Relaxed surfaces of BaTiN2 (P4/nmm)

Miller indices refer to the conventional cell with roughly a = 4.0 Å, c = 8.0 Å. A slab's termination, or an adsorbate's site, needn't be the most stable one. Unless it was free, the lattice is the bulk crystal's, which may come from another functional.

A (001) slab (4 Ba, 8 N and 4 Ti atoms), relaxed in PBEsol:
16
Lattice="3.956 0 0 0 3.956 0 0 0 29.0067" pbc="T T F"
Ba 0.989 0.989 7.877
N 2.967 2.967 8.109
Ti 2.967 2.967 9.909
N 2.967 0.989 10.533
N 0.989 2.967 10.533
Ti 0.989 0.989 11.159
N 0.989 0.989 12.97
Ba 2.967 2.967 13.16
Ba 0.989 0.989 15.847
N 2.967 2.967 16.036
Ti 2.967 2.967 17.848
N 2.967 0.989 18.474
N 0.989 2.967 18.474
Ti 0.989 0.989 19.098
N 0.989 0.989 20.898
Ba 2.967 2.967 21.13

A (100) slab (6 Ba, 12 N and 6 Ti atoms), relaxed in PBEsol:
24
Lattice="3.956 0 0 0 7.9459 0 0 0 25.69" pbc="T T F"
Ba 0.989 1.395 7.874
N 2.967 4.268 7.953
Ti 0.989 4.923 8.072
N 0.989 6.699 8.255
N 2.967 1.658 9.61
Ti 2.967 3.499 9.793
N 0.989 4.144 9.882
Ba 2.967 6.78 9.965
Ba 0.989 1.38 11.799
N 2.967 4.009 11.849
Ti 0.989 4.647 11.902
N 0.989 6.451 12.047
N 2.967 1.495 13.643
Ti 2.967 3.298 13.788
N 0.989 3.937 13.841
Ba 2.967 6.566 13.891
Ba 0.989 1.166 15.725
N 2.967 3.802 15.808
Ti 0.989 4.447 15.897
N 0.989 6.288 16.079
N 2.967 1.247 17.435
Ti 2.967 3.023 17.618
N 0.989 3.678 17.737
Ba 2.967 6.551 17.816

A (111) slab (8 Ba, 16 N and 8 Ti atoms), relaxed in PBEsol:
32
Lattice="5.5946 0 0 2.7973 8.424 0 0 0 25.9391" pbc="T T F"
Ti 5.595 2.816 8.165
N 5.595 4.61 8.475
Ba 2.797 4.736 8.626
N 1.364 2.037 9.135
N 4.23 2.037 9.135
Ba 5.595 7.42 9.277
N 2.797 7.524 9.598
Ti 5.595 0.826 10.187
Ti 2.797 2.078 10.568
N 2.797 3.812 11.124
Ba 5.595 3.925 11.27
N 1.395 1.003 11.679
N 4.199 1.003 11.679
N 5.595 6.669 11.99
Ba 2.797 6.453 12.059
Ti 5.595 8.343 12.696
Ti 5.595 1.073 13.243
N 5.595 2.747 13.95
Ba 2.797 2.964 13.88
N 4.199 8.413 14.26
N 6.99 8.413 14.26
Ba 5.595 5.492 14.669
N 2.797 5.604 14.815
Ti 2.797 7.339 15.372
Ti 2.797 0.167 15.752
N 2.797 1.892 16.342
Ba 5.595 1.997 16.662
N 4.23 7.38 16.805
N 6.959 7.38 16.805
Ba 2.797 4.68 17.313
N 5.595 4.807 17.464
Ti 5.595 6.601 17.774

A (221) slab (16 Ba, 32 N and 16 Ti atoms), relaxed in PBEsol:
64
Lattice="5.5946 0 0 2.7973 16.1362 0 0 0 26.8198" pbc="T T F"
N 1.326 3.244 8.221
Ti 2.763 11.996 8.284
N 2.744 13.807 8.31
Ba 5.541 13.954 8.415
Ba 5.516 0.509 8.677
N 2.614 0.555 9.038
Ti 2.583 2.37 9.301
N 4.139 11.426 9.381
N 7.005 11.374 9.378
Ti 5.755 3.852 9.55
Ba 2.844 5.843 9.598
N 5.725 5.676 9.83
Ba 5.622 8.482 9.977
N 2.809 8.593 10.286
N 4.179 2.938 10.472
Ti 2.797 10.389 10.605
N 1.387 2.918 10.79
Ti 5.584 11.674 10.793
N 5.589 13.467 11.082
Ba 2.781 13.598 11.166
N 5.555 0.29 11.547
Ba 2.76 0.015 11.627
Ti 5.563 2.046 11.934
Ti 2.825 3.335 12.134
N 4.189 10.791 12.053
N 6.997 10.794 12.052
N 2.834 5.125 12.325
Ba 5.63 5.404 12.478
N 5.604 8.142 12.846
Ba 2.81 7.938 12.872
Ti 5.598 9.914 13.242
N 1.401 2.447 13.449
N 4.194 2.469 13.371
Ti 2.793 11.138 13.578
Ba 5.581 13.115 13.948
N 2.788 12.91 13.974
Ba 2.762 15.648 14.341
N 5.558 15.927 14.495
Ti 2.77 1.581 14.686
N 4.203 10.262 14.767
N 6.989 10.259 14.768
Ti 5.627 2.87 14.886
Ba 2.835 4.901 15.192
N 5.635 4.626 15.273
Ba 5.611 7.454 15.654
N 2.803 7.585 15.737
N 4.207 1.998 16.03
Ti 2.808 9.379 16.027
Ti 5.595 10.663 16.215
N 1.415 1.978 16.348
N 5.583 12.46 16.534
Ba 2.77 12.57 16.842
N 2.667 15.376 16.99
Ba 5.548 15.209 17.222
Ti 5.434 1.064 17.269
N 4.253 9.626 17.439
N 6.981 9.679 17.442
Ti 3.011 2.546 17.519
N 2.981 4.361 17.782
Ba 5.673 4.407 18.143
Ba 2.851 7.098 18.405
N 5.648 7.245 18.51
Ti 5.629 9.056 18.536
N 4.268 1.672 18.598

A (110) slab (8 Ba, 16 N and 8 Ti atoms), relaxed in PBEsol:
32
Lattice="5.5946 0 0 0 7.9459 0 0 0 26.9892" pbc="T T F"
N 1.399 3.973 8.243
Ba 5.564 1.301 9.119
Ba 2.828 6.645 9.119
N 2.655 1.408 9.452
Ti 2.621 3.24 9.454
Ti 0.176 4.706 9.454
N 0.142 6.538 9.452
N 4.196 3.973 10.538
N 1.399 3.973 10.834
N 5.564 1.527 12.022
N 2.828 6.419 12.022
Ba 2.774 1.255 12.091
Ti 5.568 3.324 12.104
Ti 2.824 4.622 12.104
Ba 0.023 6.691 12.091
N 1.399 3.973 13.533
N 4.196 3.973 13.457
Ba 5.571 1.255 14.898
Ti 2.77 3.324 14.885
Ti 0.027 4.622 14.885
Ba 2.821 6.691 14.898
N 2.767 1.527 14.967
N 0.03 6.419 14.967
N 4.196 3.973 16.155
N 1.399 3.973 16.451
N 5.453 1.408 17.538
Ti 5.418 3.24 17.536
Ti 2.974 4.706 17.536
N 2.939 6.538 17.538
Ba 2.767 1.301 17.87
Ba 0.031 6.645 17.87
N 4.196 3.973 18.746

A (113) slab (12 Ba, 24 N and 12 Ti atoms), relaxed in PBEsol:
48
Lattice="5.5946 0 0 2.7973 11.5569 0 0 0 27.3132" pbc="T T F"
Ba 2.797 9.623 7.988
N 5.595 9.538 8.257
Ti 2.797 1.851 8.473
N 1.412 0.772 9.064
N 4.183 0.772 9.064
N 2.797 3.347 9.481
Ti 5.595 10.8 9.522
Ba 5.595 3.25 9.707
Ba 5.595 7.418 9.717
N 2.797 7.754 9.879
Ti 5.595 0.151 10.408
N 4.193 10.294 10.916
N 6.997 10.294 10.916
Ti 2.797 8.832 11.319
Ba 2.797 5.398 11.477
N 5.595 1.47 11.658
Ba 2.797 1.465 11.81
N 5.595 5.516 11.827
Ti 5.595 9.616 12.304
N 4.192 8.183 12.706
N 6.997 8.183 12.706
Ti 5.595 6.75 13.171
Ba 5.595 3.398 13.591
N 2.797 3.529 13.662
N 5.595 10.829 13.651
Ba 2.797 10.96 13.722
Ti 2.797 7.608 14.142
N 4.2 6.175 14.607
N 6.989 6.175 14.607
Ti 2.797 4.743 15.009
Ba 2.797 1.337 15.503
N 2.797 8.842 15.486
N 5.595 1.332 15.655
Ba 5.595 8.961 15.836
Ti 5.595 5.527 15.994
N 1.395 4.064 16.397
N 4.199 4.064 16.397
Ti 5.595 2.65 16.905
N 5.595 6.605 17.434
Ba 2.797 6.94 17.597
Ba 2.797 11.108 17.607
Ti 2.797 3.558 17.791
N 5.595 11.011 17.832
N 1.412 2.03 18.249
N 4.183 2.03 18.249
Ti 2.797 0.95 18.84
N 2.797 4.82 19.057
Ba 5.595 4.735 19.325

A (311) slab (18 Ba, 36 N and 18 Ti atoms), relaxed in PBEsol:
72
Lattice="8.8763 0 0 -3.5869 11.3367 0 0 0 26.7275" pbc="T T F"
Ti -0.877 7.666 8.07
Ba 7.203 1.477 8.275
N 0.802 7.154 8.341
N 6.696 6.39 8.536
N 4.044 0.444 8.571
Ba 3.414 6.071 8.623
N 0.839 0.443 8.839
Ti -1.146 10.916 9.087
Ti 6.408 4.58 9.366
Ba 1.799 9.439 9.411
N -1.292 8.881 9.519
N 4.969 3.28 9.617
N -0.917 3.642 9.552
Ba 1.633 2.708 9.723
N 4.376 8.038 9.939
Ti 4.558 1.291 10.224
Ti 6.062 7.451 10.193
N 6.204 0.531 10.568
Ba 0.183 6.022 10.715
N -0.601 11.259 10.933
N 2.763 5.004 11.002
N 5.902 5.517 10.967
Ba 5.085 10.661 10.986
Ti 4.333 4.146 11.39
Ti -0.804 9.331 11.625
N 0.845 8.609 11.835
Ba 7.256 2.754 11.989
N 3.979 2.279 12.104
N -2.237 7.936 12.092
N 0.949 1.696 12.3
Ba 3.378 7.373 12.348
Ti 2.551 0.912 12.613
Ti 6.344 5.993 12.886
Ba 1.844 10.881 13.139
N -0.918 5.247 13.183
N 4.826 4.666 13.349
N -1.3 10.254 13.379
N 4.444 9.673 13.545
Ba 1.682 4.039 13.588
Ti -2.817 8.927 13.841
Ti 4.562 2.672 14.114
N 6.164 1.888 14.428
Ba 0.148 7.547 14.379
N 3.134 1.304 14.623
N 5.764 6.985 14.636
Ba -0.143 0.829 14.738
N 2.682 6.311 14.892
Ti 4.331 5.59 15.102
Ti -0.807 10.774 15.338
Ba 7.317 4.259 15.741
N 0.763 9.916 15.726
N 4.127 3.661 15.794
N -2.376 9.403 15.76
Ba 3.343 8.898 16.013
N 0.909 3.052 16.159
Ti 2.555 2.293 16.504
Ti 6.34 7.469 16.535
N -0.849 6.882 16.788
Ba 5.48 0.876 17.005
N 2.144 0.304 17.111
N 4.818 6.04 17.208
N 4.444 11.278 17.176
Ba 1.727 5.482 17.317
Ti -2.882 10.341 17.361
Ti 4.672 4.005 17.64
N 6.274 3.141 17.888
Ba 0.112 8.849 18.104
N 3.069 3.139 18.157
N 5.707 8.53 18.191
N 2.725 7.766 18.386
Ba -0.09 2.106 18.453
Ti 4.403 7.254 18.658

A (211) slab (14 Ba, 28 N and 14 Ti atoms), relaxed in PBEsol:
56
Lattice="8.8459 0 0 -3.5383 8.1405 0 0 0 27.6083" pbc="T T F"
Ba 4.833 2.011 7.962
N 2.73 4.559 8.423
Ti -1.507 4.291 8.478
N 7.373 2.487 8.579
N 1.558 7.553 8.691
N 5.716 4.83 9.127
Ti 1.42 5.747 9.076
Ba 4.088 7.734 9.1
Ba 1.229 2.428 9.57
N -0.399 5.077 9.815
Ti 3.873 4.484 9.974
N 3.893 2.687 10.377
N -2.309 7.752 10.356
Ti -2.283 5.987 10.679
N 2.182 5.481 10.836
Ba 0.383 8.135 11.02
Ba 6.584 2.747 11.357
N 4.848 5.539 11.649
Ti 0.442 4.929 11.804
N 6.676 0.013 11.964
N 0.469 3.138 12.084
Ti 3.119 6.383 12.354
N -1.329 5.713 12.476
Ba 0.439 0.369 12.788
Ba 3.095 3.145 13.08
N 1.322 5.872 13.381
Ti 5.731 5.291 13.499
N 3.116 0.329 13.76
N 5.729 3.516 13.848
Ti -0.423 6.694 14.109
N 3.985 6.114 14.227
Ba 5.751 0.7 14.528
Ba -0.439 3.476 14.821
N -2.209 6.273 15.132
Ti 2.189 5.603 15.255
N 8.377 0.707 15.525
N 2.17 3.832 15.644
Ti 4.865 7.056 15.805
N 0.459 6.447 15.959
Ba 2.262 1.098 16.252
Ba 4.925 3.85 16.589
N 3.126 6.505 16.773
Ti -1.256 5.998 16.93
N 4.953 1.157 17.231
N -1.229 4.234 17.253
Ti 1.434 7.502 17.635
N 5.706 6.908 17.793
Ba 7.617 1.416 18.039
Ba 1.22 4.251 18.508
Ti 3.887 6.238 18.532
N -0.409 7.155 18.481
N 3.75 4.433 18.917
N 1.473 1.358 19.029
Ti -2.031 7.694 19.13
N 2.577 7.427 19.185
Ba 4.013 1.834 19.647

A (112) slab (10 Ba, 20 N and 10 Ti atoms), relaxed in PBEsol:
40
Lattice="5.5946 0 0 0 9.7179 0 0 0 26.5164" pbc="T T F"
Ti 0 1.07 8.068
Ba 2.797 7.107 8.285
N 0 7.026 8.552
N 0 2.732 8.744
N 1.392 0.146 8.876
N 4.202 0.146 8.876
Ba 2.797 2.7 8.992
Ti 0 8.454 9.61
Ba 0 5.094 10.297
Ti 2.797 9.519 10.323
N 2.797 5.451 10.528
N 1.413 8.2 11.064
N 4.182 8.2 11.064
N 2.797 1.335 11.303
Ba 0 1.369 11.433
Ti 2.797 6.834 11.724
Ti 0 7.828 12.553
Ba 2.797 3.642 12.802
N 0 3.74 12.917
N 1.419 6.525 13.258
N 4.176 6.525 13.258
N 0 9.31 13.599
Ba 2.797 9.407 13.715
Ti 0 5.221 13.963
Ti 2.797 6.216 14.793
Ba 0 1.963 15.083
N 2.797 1.996 15.213
N 1.413 4.849 15.453
N 4.182 4.849 15.453
N 2.797 7.598 15.988
Ti 2.797 3.53 16.193
Ba 0 7.955 16.219
Ti 0 4.596 16.906
Ba 2.797 0.632 17.525
N 1.392 3.185 17.64
N 4.202 3.185 17.64
N 0 0.599 17.772
N 0 6.024 17.964
Ba 2.797 5.942 18.231
Ti 0 2.262 18.448
